Relaxed surfaces of Mn3SiB (Pm-3m)

Miller indices refer to the conventional cell with roughly a = 3.8 Å. A slab's termination, or an adsorbate's site, needn't be the most stable one. Unless it was free, the lattice is the bulk crystal's, which may come from another functional.

A (100) slab (3 B, 9 Mn and 3 Si atoms, net moment 29.2 μB), relaxed in r2SCAN with the first 5 atoms held:
15
Lattice="4.0064 0 0 0 4.0064 0 0 0 24.2961" pbc="T T F"
Si 0 0 11.146
Mn 2.003 2.003 11.146
Mn 2.003 0 13.15
Mn 0 2.003 13.15
B 2.003 2.003 13.15
Mn 2.003 2.003 7.048
Si 0 0 7.416
B 2.003 2.003 9.111
Mn 2.003 0 9.174
Mn 0 2.003 9.174
Mn 2.003 2.003 15.122
Si 0 0 15.155
Mn 2.003 0 16.842
Mn 0 2.003 16.842
B 2.003 2.003 17.356

A (110) slab (4 B, 12 Mn and 4 Si atoms, net moment 37.7 μB), relaxed in r2SCAN with the first 8 atoms held:
20
Lattice="4.0064 0 0 0 5.666 0 0 0 25.6119" pbc="T T F"
Si 0 0 11.389
Mn 0 2.833 11.389
B 2.003 2.833 11.389
Mn 2.003 1.416 12.806
Mn 2.003 4.249 12.806
Mn 0 0 14.222
B 2.003 0 14.222
Si 0 2.833 14.222
Mn 2.003 1.868 7.705
B 2.003 5.617 8.333
Mn 0 0.023 8.754
Si 0 2.712 8.856
Mn 2.003 4.03 9.679
Mn 2.003 1.121 10.238
Mn 2.003 3.954 15.374
Mn 2.003 1.197 15.933
Si 0 5.545 16.756
Mn 0 2.856 16.858
B 2.003 2.784 17.279
Mn 2.003 4.701 17.907

A (310) slab (18 B, 54 Mn and 18 Si atoms, net moment 174.7 μB), relaxed in r2SCAN with the first 34 atoms held:
90
Lattice="8.0129 0 0 0 12.6695 0 0 0 25.6825" pbc="T T F"
Mn 2.003 5.701 10.941
Mn 6.01 5.701 10.941
Mn 2.003 12.036 10.941
Mn 6.01 12.036 10.941
Mn 0 3.801 11.574
B 2.003 3.801 11.574
Mn 4.006 3.801 11.574
B 6.01 3.801 11.574
Si 0 10.136 11.574
Si 4.006 10.136 11.574
Mn 2.003 1.9 12.208
Mn 6.01 1.9 12.208
Mn 2.003 8.235 12.208
Mn 6.01 8.235 12.208
Mn 0 0 12.841
B 2.003 0 12.841
Mn 4.006 0 12.841
B 6.01 0 12.841
Si 0 6.335 12.841
Si 4.006 6.335 12.841
Mn 2.003 4.434 13.475
Mn 6.01 4.434 13.475
Mn 2.003 10.769 13.475
Mn 6.01 10.769 13.475
Si 0 2.534 14.108
Si 4.006 2.534 14.108
Mn 0 8.869 14.108
B 2.003 8.869 14.108
Mn 4.006 8.869 14.108
B 6.01 8.869 14.108
Mn 2.003 0.633 14.742
Mn 6.01 0.633 14.742
Mn 2.003 6.968 14.742
Mn 6.01 6.968 14.742
Mn 2.003 10.033 7.346
Mn 6.01 4.548 7.542
B 6.01 2.51 7.572
B 2.003 2.562 7.711
Mn 4.018 2.629 8.115
Mn 8.001 2.629 8.115
Si 0.004 8.912 8.218
Si 4.002 8.912 8.218
Mn 2.003 7.183 8.307
Mn 6.01 7.183 8.308
Mn 2.003 0.838 8.745
Mn 6.01 0.755 8.662
B 6.01 11.41 8.813
B 2.003 11.459 8.831
Si 4.114 5.057 9.195
Si 7.906 5.057 9.195
Mn 4.01 11.394 9.199
Mn 8.01 11.394 9.199
Mn 2.003 3.504 9.548
Mn 6.01 9.556 9.674
Mn 6.01 3.067 9.767
Mn 2.003 9.616 9.973
Si 4.04 1.222 10.316
Si 7.979 1.222 10.316
B 2.003 7.618 10.278
B 6.01 7.62 10.292
Mn 0.001 7.584 10.431
Mn 4.005 7.584 10.431
Mn 4.008 5.085 15.252
Mn 8.012 5.085 15.252
B 2.003 5.049 15.39
B 6.01 5.052 15.404
Si 0.034 11.448 15.366
Si 3.973 11.448 15.366
Mn 6.01 3.054 15.709
Mn 2.003 9.602 15.916
Mn 2.003 3.113 16.008
Mn 6.01 9.166 16.134
Mn 0.003 1.275 16.483
Mn 4.003 1.275 16.483
Si 0.107 7.612 16.488
Si 3.899 7.612 16.488
B 6.01 1.21 16.852
B 2.003 1.259 16.87
Mn 6.01 11.831 16.937
Mn 2.003 11.914 17.02
Mn 2.003 5.486 17.374
Mn 6.01 5.486 17.376
Si 4.011 3.758 17.464
Si 8.008 3.758 17.464
Mn 0.012 10.04 17.568
Mn 3.995 10.04 17.568
B 6.01 10.107 17.972
Mn 2.003 8.121 18.141
B 2.003 10.159 18.111
Mn 6.01 2.636 18.337

A (210) slab (6 B, 18 Mn and 6 Si atoms, net moment 56.8 μB), relaxed in r2SCAN with the first 10 atoms held:
30
Lattice="4.0064 0 0 0 8.9587 0 0 0 24.1345" pbc="T T F"
Si 0 1.792 10.723
Mn 2.003 6.271 10.723
Mn 2.003 0 11.619
Mn 0 4.479 11.619
B 2.003 4.479 11.619
Mn 2.003 2.688 12.515
Si 0 7.167 12.515
Mn 0 0.896 13.411
B 2.003 0.896 13.411
Mn 2.003 5.375 13.411
Si 0 0.123 7.632
Mn 2.003 4.711 7.656
B 2.003 2.738 7.854
Mn 2.003 7.423 7.887
Mn 0 2.71 8.261
Mn 2.003 0.955 8.884
Si 0 5.502 8.975
B 2.003 8.098 9.803
Mn 2.003 3.335 9.973
Mn 0 8.039 10.01
Si 0 3.687 14.143
Mn 2.003 7.88 14.069
Mn 0 6.225 15.036
Mn 2.003 1.208 15.396
B 2.003 6.151 15.41
Mn 2.003 4.088 15.65
Si 0 8.793 15.757
Mn 0 2.396 16.504
Mn 2.003 7.73 16.724
B 2.003 2.548 16.919
